Relaxed structures from a DFT study of the reaction PH3(g) → PH2* + H* (dissociative adsorption; PH2 goes to the Si atom and H to the C atom) at an atom of a step's edge and a top atom bonded to it (bare C and bare Si) on otherwise H-covered 4H-SiC(0001) with bilayer steps

They can include metastable forms and reference structures, such as a clean host or a free molecule. Learned potentials proposed many of the starting structures, and made any amorphous part.

A slab (C80H65PSi80), relaxed in r2SCAN+rVV10 with the first 96 atoms held:
226
Lattice="12.2996 0 0 0 21.3035 0 0 0 22.5" pbc="T T F"
H 0 1.775 6
H 3.075 1.775 6
H 6.15 1.775 6
H 9.225 1.775 6
H 1.537 4.438 6
H 4.612 4.438 6
H 7.687 4.438 6
H 10.762 4.438 6
H 0 7.101 6
H 3.075 7.101 6
H 6.15 7.101 6
H 9.225 7.101 6
H 1.537 9.764 6
H 4.612 9.764 6
H 7.687 9.764 6
H 10.762 9.764 6
H 0 12.427 6
H 3.075 12.427 6
H 6.15 12.427 6
H 9.225 12.427 6
H 1.537 15.09 6
H 4.612 15.09 6
H 7.687 15.09 6
H 10.762 15.09 6
H 0 17.753 6
H 3.075 17.753 6
H 6.15 17.753 6
H 9.225 17.753 6
H 1.537 20.416 6
H 4.612 20.416 6
H 7.687 20.416 6
H 10.762 20.416 6
C 0 1.775 7.08
C 3.075 1.775 7.08
C 6.15 1.775 7.08
C 9.225 1.775 7.08
C 1.537 4.438 7.08
C 4.612 4.438 7.08
C 7.687 4.438 7.08
C 10.762 4.438 7.08
C 0 7.101 7.08
C 3.075 7.101 7.08
C 6.15 7.101 7.08
C 9.225 7.101 7.08
C 1.537 9.764 7.08
C 4.612 9.764 7.08
C 7.687 9.764 7.08
C 10.762 9.764 7.08
C 0 12.427 7.08
C 3.075 12.427 7.08
C 6.15 12.427 7.08
C 9.225 12.427 7.08
C 1.537 15.09 7.08
C 4.612 15.09 7.08
C 7.687 15.09 7.08
C 10.762 15.09 7.08
C 0 17.753 7.08
C 3.075 17.753 7.08
C 6.15 17.753 7.08
C 9.225 17.753 7.08
C 1.537 20.416 7.08
C 4.612 20.416 7.08
C 7.687 20.416 7.08
C 10.762 20.416 7.08
Si 0 0 7.707
Si 3.075 0 7.707
Si 6.15 0 7.707
Si 9.225 0 7.707
Si 1.537 2.663 7.707
Si 4.612 2.663 7.707
Si 7.687 2.663 7.707
Si 10.762 2.663 7.707
Si 0 5.326 7.707
Si 3.075 5.326 7.707
Si 6.15 5.326 7.707
Si 9.225 5.326 7.707
Si 1.537 7.989 7.707
Si 4.612 7.989 7.707
Si 7.687 7.989 7.707
Si 10.762 7.989 7.707
Si 0 10.652 7.707
Si 3.075 10.652 7.707
Si 6.15 10.652 7.707
Si 9.225 10.652 7.707
Si 1.537 13.315 7.707
Si 4.612 13.315 7.707
Si 7.687 13.315 7.707
Si 10.762 13.315 7.707
Si 0 15.978 7.707
Si 3.075 15.978 7.707
Si 6.15 15.978 7.707
Si 9.225 15.978 7.707
Si 1.537 18.641 7.707
Si 4.612 18.641 7.707
Si 7.687 18.641 7.707
Si 10.762 18.641 7.707
C 0 0.006 9.546
C 3.075 0.007 9.547
C 6.15 0.007 9.547
C 9.225 0.007 9.547
C 1.537 2.649 9.579
C 7.688 2.65 9.579
C 10.762 2.65 9.579
C 4.613 2.651 9.58
C 0 5.297 9.602
C 3.074 5.297 9.6
C 6.151 5.296 9.605
C 9.225 5.297 9.602
C 1.537 7.969 9.601
C 4.611 7.973 9.591
C 7.688 7.968 9.602
C 10.763 7.969 9.604
C 3.073 10.647 9.608
C 6.15 10.646 9.608
C 9.228 10.646 9.609
C 12.298 10.645 9.608
C 1.537 13.322 9.593
C 4.613 13.319 9.598
C 7.688 13.322 9.593
C 10.762 13.322 9.595
C 0 15.996 9.6
C 3.075 15.995 9.6
C 6.15 15.995 9.6
C 9.225 15.996 9.6
C 1.538 18.677 9.65
C 4.613 18.677 9.65
C 7.687 18.678 9.65
C 10.762 18.677 9.65
Si 0.001 1.756 10.172
Si 3.075 1.757 10.172
Si 6.15 1.757 10.172
Si 9.225 1.756 10.172
Si 1.539 4.402 10.23
Si 4.609 4.403 10.23
Si 7.688 4.4 10.229
Si 10.764 4.401 10.229
Si 0.004 7.068 10.233
Si 3.08 7.072 10.232
Si 6.141 7.071 10.219
Si 9.226 7.067 10.228
Si 1.542 9.748 10.242
Si 10.765 9.746 10.242
Si 7.685 9.751 10.221
Si 0.002 12.43 10.204
Si 3.075 12.425 10.219
Si 6.15 12.427 10.217
Si 9.223 12.433 10.203
Si 1.538 15.098 10.212
Si 4.612 15.097 10.214
Si 7.687 15.099 10.212
Si 10.762 15.101 10.213
Si 0 17.771 10.244
Si 3.075 17.77 10.244
Si 6.15 17.77 10.244
Si 9.225 17.771 10.244
Si 4.608 9.762 10.299
Si 1.538 20.496 10.256
Si 4.612 20.496 10.256
Si 7.687 20.496 10.256
Si 10.762 20.496 10.256
H 3.056 12.479 11.705
H 6.173 12.478 11.704
H 9.224 12.462 11.697
H 12.298 12.464 11.697
H 1.536 15.094 11.703
H 4.613 15.099 11.705
H 7.689 15.093 11.703
H 10.762 15.094 11.704
H 0 17.737 11.736
H 3.075 17.737 11.736
H 6.15 17.737 11.736
H 9.225 17.737 11.736
C -0.001 1.587 12.048
C 3.075 1.589 12.049
C 6.15 1.59 12.049
C 9.226 1.587 12.049
C 1.535 4.292 12.118
C 4.613 4.299 12.123
C 7.691 4.292 12.119
C 10.763 4.294 12.119
C 0.001 6.994 12.122
C 3.066 6.993 12.119
C 6.162 6.99 12.132
C 9.228 6.992 12.121
C 1.538 9.64 12.115
C 7.688 9.638 12.11
C 10.762 9.636 12.124
C 4.603 9.658 12.123
Si 1.538 0.52 12.346
Si 4.612 0.521 12.346
Si 7.687 0.52 12.346
Si 10.763 0.517 12.345
H 1.546 10.657 12.53
H 7.665 10.663 12.507
H 10.763 10.653 12.541
Si 6.087 8.812 12.569
Si 0.001 3.362 12.719
Si 3.073 3.365 12.719
Si 6.15 3.365 12.719
Si 9.228 3.361 12.719
Si 1.541 6.089 12.731
Si 4.601 6.097 12.721
Si 7.696 6.081 12.725
Si 10.769 6.086 12.732
Si 0.012 8.772 12.748
Si 3.113 8.81 12.719
Si 9.225 8.768 12.733
H 1.538 21.204 13.698
H 4.613 21.205 13.699
H 7.687 21.205 13.699
H 10.762 21.201 13.698
H 12.298 3.349 14.21
H 3.074 3.352 14.21
H 6.153 3.354 14.211
H 9.227 3.35 14.21
H 1.535 6.089 14.224
H 4.624 6.121 14.221
H 7.698 6.09 14.222
H 10.759 6.097 14.225
H 3.051 8.747 14.218
H 0 8.773 14.24
H 9.193 8.779 14.233
P 6.147 8.972 14.942
H 6.635 10.235 15.318
H 4.886 8.948 15.556
H 6.898 8.122 15.775

A slab (C80H65PSi80), relaxed in r2SCAN+rVV10 with the first 96 atoms held:
226
Lattice="12.2996 0 0 0 21.3035 0 0 0 22.5" pbc="T T F"
H 0 1.775 6
H 3.075 1.775 6
H 6.15 1.775 6
H 9.225 1.775 6
H 1.537 4.438 6
H 4.612 4.438 6
H 7.687 4.438 6
H 10.762 4.438 6
H 0 7.101 6
H 3.075 7.101 6
H 6.15 7.101 6
H 9.225 7.101 6
H 1.537 9.764 6
H 4.612 9.764 6
H 7.687 9.764 6
H 10.762 9.764 6
H 0 12.427 6
H 3.075 12.427 6
H 6.15 12.427 6
H 9.225 12.427 6
H 1.537 15.09 6
H 4.612 15.09 6
H 7.687 15.09 6
H 10.762 15.09 6
H 0 17.753 6
H 3.075 17.753 6
H 6.15 17.753 6
H 9.225 17.753 6
H 1.537 20.416 6
H 4.612 20.416 6
H 7.687 20.416 6
H 10.762 20.416 6
C 0 1.775 7.08
C 3.075 1.775 7.08
C 6.15 1.775 7.08
C 9.225 1.775 7.08
C 1.537 4.438 7.08
C 4.612 4.438 7.08
C 7.687 4.438 7.08
C 10.762 4.438 7.08
C 0 7.101 7.08
C 3.075 7.101 7.08
C 6.15 7.101 7.08
C 9.225 7.101 7.08
C 1.537 9.764 7.08
C 4.612 9.764 7.08
C 7.687 9.764 7.08
C 10.762 9.764 7.08
C 0 12.427 7.08
C 3.075 12.427 7.08
C 6.15 12.427 7.08
C 9.225 12.427 7.08
C 1.537 15.09 7.08
C 4.612 15.09 7.08
C 7.687 15.09 7.08
C 10.762 15.09 7.08
C 0 17.753 7.08
C 3.075 17.753 7.08
C 6.15 17.753 7.08
C 9.225 17.753 7.08
C 1.537 20.416 7.08
C 4.612 20.416 7.08
C 7.687 20.416 7.08
C 10.762 20.416 7.08
Si 0 0 7.707
Si 3.075 0 7.707
Si 6.15 0 7.707
Si 9.225 0 7.707
Si 1.537 2.663 7.707
Si 4.612 2.663 7.707
Si 7.687 2.663 7.707
Si 10.762 2.663 7.707
Si 0 5.326 7.707
Si 3.075 5.326 7.707
Si 6.15 5.326 7.707
Si 9.225 5.326 7.707
Si 1.537 7.989 7.707
Si 4.612 7.989 7.707
Si 7.687 7.989 7.707
Si 10.762 7.989 7.707
Si 0 10.652 7.707
Si 3.075 10.652 7.707
Si 6.15 10.652 7.707
Si 9.225 10.652 7.707
Si 1.537 13.315 7.707
Si 4.612 13.315 7.707
Si 7.687 13.315 7.707
Si 10.762 13.315 7.707
Si 0 15.978 7.707
Si 3.075 15.978 7.707
Si 6.15 15.978 7.707
Si 9.225 15.978 7.707
Si 1.537 18.641 7.707
Si 4.612 18.641 7.707
Si 7.687 18.641 7.707
Si 10.762 18.641 7.707
C 0 0.006 9.547
C 3.075 0.007 9.547
C 6.15 0.007 9.547
C 9.225 0.007 9.547
C 1.537 2.649 9.579
C 7.688 2.65 9.579
C 10.762 2.65 9.579
C 4.613 2.651 9.58
C 0 5.297 9.602
C 3.075 5.297 9.601
C 6.151 5.296 9.605
C 9.225 5.297 9.602
C 1.537 7.969 9.602
C 4.611 7.973 9.591
C 7.688 7.968 9.602
C 10.763 7.969 9.604
C 3.073 10.647 9.608
C 6.15 10.646 9.608
C 9.228 10.646 9.609
C 12.298 10.645 9.609
C 1.537 13.322 9.593
C 4.613 13.319 9.598
C 7.688 13.322 9.593
C 10.762 13.322 9.595
C 0 15.996 9.6
C 3.075 15.995 9.6
C 6.15 15.995 9.6
C 9.225 15.996 9.6
C 1.538 18.677 9.65
C 10.762 18.677 9.65
C 4.613 18.677 9.65
C 7.687 18.677 9.65
Si 0.001 1.756 10.172
Si 3.075 1.757 10.172
Si 6.15 1.757 10.172
Si 9.226 1.756 10.172
Si 1.539 4.402 10.23
Si 4.61 4.403 10.23
Si 7.688 4.4 10.229
Si 10.764 4.401 10.229
Si 0.004 7.068 10.233
Si 3.08 7.072 10.232
Si 6.141 7.071 10.219
Si 9.226 7.067 10.228
Si 1.542 9.748 10.243
Si 10.765 9.746 10.243
Si 7.685 9.751 10.221
Si 0.002 12.43 10.205
Si 3.075 12.425 10.219
Si 6.15 12.427 10.216
Si 9.223 12.433 10.203
Si 1.538 15.098 10.212
Si 4.612 15.097 10.215
Si 7.687 15.099 10.212
Si 10.762 15.101 10.213
Si 0 17.771 10.244
Si 3.075 17.77 10.244
Si 6.15 17.77 10.244
Si 9.225 17.771 10.244
Si 4.608 9.762 10.298
Si 1.538 20.496 10.256
Si 4.612 20.496 10.257
Si 7.687 20.496 10.256
Si 10.762 20.496 10.256
H 3.056 12.479 11.705
H 6.173 12.479 11.704
H 9.224 12.462 11.697
H 12.297 12.464 11.697
H 1.536 15.094 11.703
H 4.613 15.099 11.705
H 7.689 15.093 11.703
H 10.762 15.094 11.704
H 0 17.737 11.736
H 3.075 17.737 11.736
H 6.15 17.737 11.736
H 9.225 17.737 11.736
C 0 1.587 12.048
C 3.076 1.589 12.049
C 6.15 1.59 12.049
C 9.226 1.587 12.049
C 1.536 4.292 12.118
C 4.613 4.299 12.123
C 7.691 4.291 12.119
C 10.763 4.294 12.119
C 0.001 6.994 12.122
C 3.066 6.994 12.119
C 6.162 6.991 12.132
C 9.228 6.992 12.12
C 1.538 9.64 12.116
C 7.688 9.638 12.11
C 10.761 9.635 12.125
C 4.603 9.659 12.122
Si 1.538 0.52 12.346
Si 4.612 0.52 12.346
Si 7.687 0.52 12.346
Si 10.763 0.517 12.345
H 1.546 10.657 12.531
H 7.667 10.662 12.507
H 10.762 10.652 12.542
Si 6.087 8.813 12.57
Si 0.001 3.362 12.718
Si 3.073 3.365 12.719
Si 6.15 3.365 12.719
Si 9.228 3.361 12.719
Si 1.542 6.089 12.73
Si 4.601 6.097 12.721
Si 7.696 6.081 12.725
Si 10.769 6.086 12.732
Si 0.012 8.772 12.748
Si 3.115 8.811 12.72
Si 9.224 8.767 12.732
H 1.539 21.205 13.699
H 4.613 21.206 13.699
H 7.687 21.205 13.699
H 10.762 21.202 13.698
H 12.298 3.349 14.21
H 3.074 3.351 14.211
H 6.153 3.351 14.211
H 9.227 3.35 14.21
H 1.536 6.089 14.224
H 4.623 6.124 14.222
H 7.7 6.091 14.222
H 10.758 6.097 14.225
H 3.058 8.745 14.218
H 0 8.773 14.241
H 9.187 8.773 14.233
P 6.149 8.963 14.946
H 6.836 10.122 15.349
H 4.888 9.144 15.533
H 6.731 7.994 15.783
